Relaxed surfaces of CuPt7 (Fm-3m)

Miller indices refer to the conventional cell with roughly a = 7.8 Å. A slab's termination, or an adsorbate's site, needn't be the most stable one. Unless it was free, the lattice is the bulk crystal's, which may come from another functional.

A (111) slab (3 Cu and 21 Pt atoms), relaxed in r2SCAN with the first 8 atoms held:
24
Lattice="5.5195 0 0 -2.7597 4.78 0 0 0 25.4866" pbc="T T F"
Pt 0 1.593 11.617
Pt 2.76 1.593 11.617
Pt -1.38 3.983 11.617
Pt 1.38 3.983 11.617
Pt 1.38 0.797 13.87
Pt 4.14 0.797 13.87
Cu 0 3.187 13.87
Pt 2.76 3.187 13.87
Pt 1.365 0.788 7.139
Pt 4.155 0.788 7.139
Pt 0 3.187 7.082
Pt 2.76 3.204 7.139
Cu 0 0 9.366
Pt -1.378 2.391 9.38
Pt 1.378 2.391 9.38
Pt 0 4.777 9.38
Pt 0 0 16.118
Pt 2.76 0.001 16.107
Pt 1.381 2.39 16.107
Pt 4.139 2.39 16.107
Pt 0 1.591 18.373
Cu 2.76 1.593 18.367
Pt -1.382 3.984 18.373
Pt 1.382 3.984 18.373

A (331) slab (6 Cu and 42 Pt atoms), relaxed in r2SCAN with the first 16 atoms held:
48
Lattice="5.5195 0 0 2.7597 12.0294 0 0 0 24.0691" pbc="T T F"
Pt 2.76 5.065 10.691
Pt 5.519 5.065 10.691
Pt 4.14 11.08 10.691
Pt 6.899 11.08 10.691
Pt 2.76 1.266 11.587
Cu 5.519 1.266 11.587
Pt 4.14 7.281 11.587
Pt 6.899 7.281 11.587
Pt 1.38 3.482 12.482
Pt 4.14 3.482 12.482
Pt 2.76 9.497 12.482
Pt 5.519 9.497 12.482
Cu 2.76 5.698 13.378
Pt 5.519 5.698 13.378
Pt 4.14 11.713 13.378
Pt 6.899 11.713 13.378
Pt 1.394 2.383 7.266
Pt 4.125 2.383 7.266
Pt 2.76 8.315 7.262
Pt 5.519 8.315 7.315
Cu 2.76 4.497 7.967
Pt 5.519 4.493 7.993
Pt 4.148 10.469 8.008
Pt 6.891 10.469 8.008
Pt 2.76 0.594 8.788
Pt 5.519 0.594 8.843
Pt 4.134 6.584 8.824
Pt 6.905 6.584 8.824
Pt 1.379 2.818 9.855
Pt 4.141 2.818 9.855
Pt 2.76 8.834 9.855
Cu 5.519 8.853 9.854
Pt 2.76 1.927 14.238
Pt 5.519 1.922 14.224
Pt 4.136 7.921 14.215
Pt 6.903 7.921 14.215
Pt 1.372 4.149 15.264
Pt 4.147 4.149 15.264
Pt 2.76 10.197 15.271
Cu 5.519 10.188 15.271
Pt 1.39 0.287 16.067
Pt 4.129 0.287 16.067
Pt 2.76 6.276 16.051
Pt 5.519 6.282 16.097
Pt 2.76 2.427 16.822
Cu 5.519 2.41 16.763
Pt 4.157 8.476 16.78
Pt 6.882 8.476 16.78

A (110) slab (4 Cu and 28 Pt atoms), relaxed in r2SCAN:
32
Lattice="5.5195 0 0 0 7.8057 0 0 0 25.2589" pbc="T T F"
Pt 1.392 1.985 7.353
Pt 4.127 1.985 7.353
Pt 0 3.94 8.49
Cu 2.76 3.931 8.484
Pt 0 7.767 8.514
Pt 2.76 7.766 8.477
Pt 1.387 5.84 9.73
Pt 4.132 5.84 9.73
Pt 1.377 1.935 9.985
Pt 4.142 1.935 9.985
Pt 0 3.956 11.244
Cu 0 7.75 11.243
Pt 2.76 3.933 11.25
Pt 2.76 7.761 11.254
Pt 1.384 5.866 12.608
Pt 4.136 5.866 12.608
Pt 1.376 1.963 12.65
Pt 4.144 1.963 12.65
Pt 0 0.03 14.008
Pt 2.76 0.053 14.015
Cu 2.76 3.847 14.016
Pt 0 3.859 14.005
Pt 1.383 5.838 15.274
Pt 4.137 5.838 15.274
Pt 1.373 1.937 15.529
Pt 4.147 1.937 15.529
Pt 2.76 3.865 16.745
Cu 0 0.029 16.775
Pt 2.76 0.038 16.769
Pt 0 3.863 16.782
Pt 1.367 5.888 17.906
Pt 4.152 5.888 17.906

A (211) slab (7 Cu and 49 Pt atoms), relaxed in r2SCAN with the first 24 atoms held:
56
Lattice="5.5195 0 0 0 13.5199 0 0 0 24.5767" pbc="T T F"
Pt 1.38 4.507 10.297
Pt 4.14 4.507 10.297
Pt 1.38 11.267 10.297
Pt 4.14 11.267 10.297
Pt 0 2.253 11.093
Pt 2.76 2.253 11.093
Pt 0 9.013 11.093
Cu 2.76 9.013 11.093
Pt 1.38 0 11.89
Pt 4.14 0 11.89
Pt 1.38 6.76 11.89
Pt 4.14 6.76 11.89
Cu 0 4.507 12.687
Pt 2.76 4.507 12.687
Pt 0 11.267 12.687
Pt 2.76 11.267 12.687
Pt 1.38 2.253 13.483
Pt 4.14 2.253 13.483
Pt 1.38 9.013 13.483
Pt 4.14 9.013 13.483
Pt 0 0 14.28
Cu 2.76 0 14.28
Pt 0 6.76 14.28
Pt 2.76 6.76 14.28
Pt 1.405 6.593 7.262
Pt 4.115 6.593 7.262
Pt 1.356 13.431 7.331
Pt 4.163 13.431 7.331
Pt 0 4.432 7.908
Cu 2.76 4.417 7.892
Pt 0 11.212 7.902
Pt 2.76 11.2 7.875
Pt 1.377 2.259 8.602
Pt 4.142 2.259 8.602
Pt 1.389 9.01 8.597
Pt 4.131 9.01 8.597
Pt 0 6.794 9.546
Cu 0 0.042 9.571
Pt 2.76 0.031 9.575
Pt 2.76 6.804 9.564
Pt 1.373 4.474 15.016
Pt 4.146 4.474 15.016
Pt 1.378 11.235 15.015
Pt 4.142 11.235 15.015
Pt 0 2.293 16.024
Pt 2.76 2.279 15.968
Pt 2.76 9.035 16
Cu 0 9.061 16.023
Pt 1.398 0.108 16.649
Pt 4.121 0.108 16.649
Pt 1.374 6.887 16.674
Pt 4.145 6.887 16.674
Cu 2.76 4.716 17.215
Pt 0 4.698 17.301
Pt 0 11.424 17.315
Pt 2.76 11.402 17.306
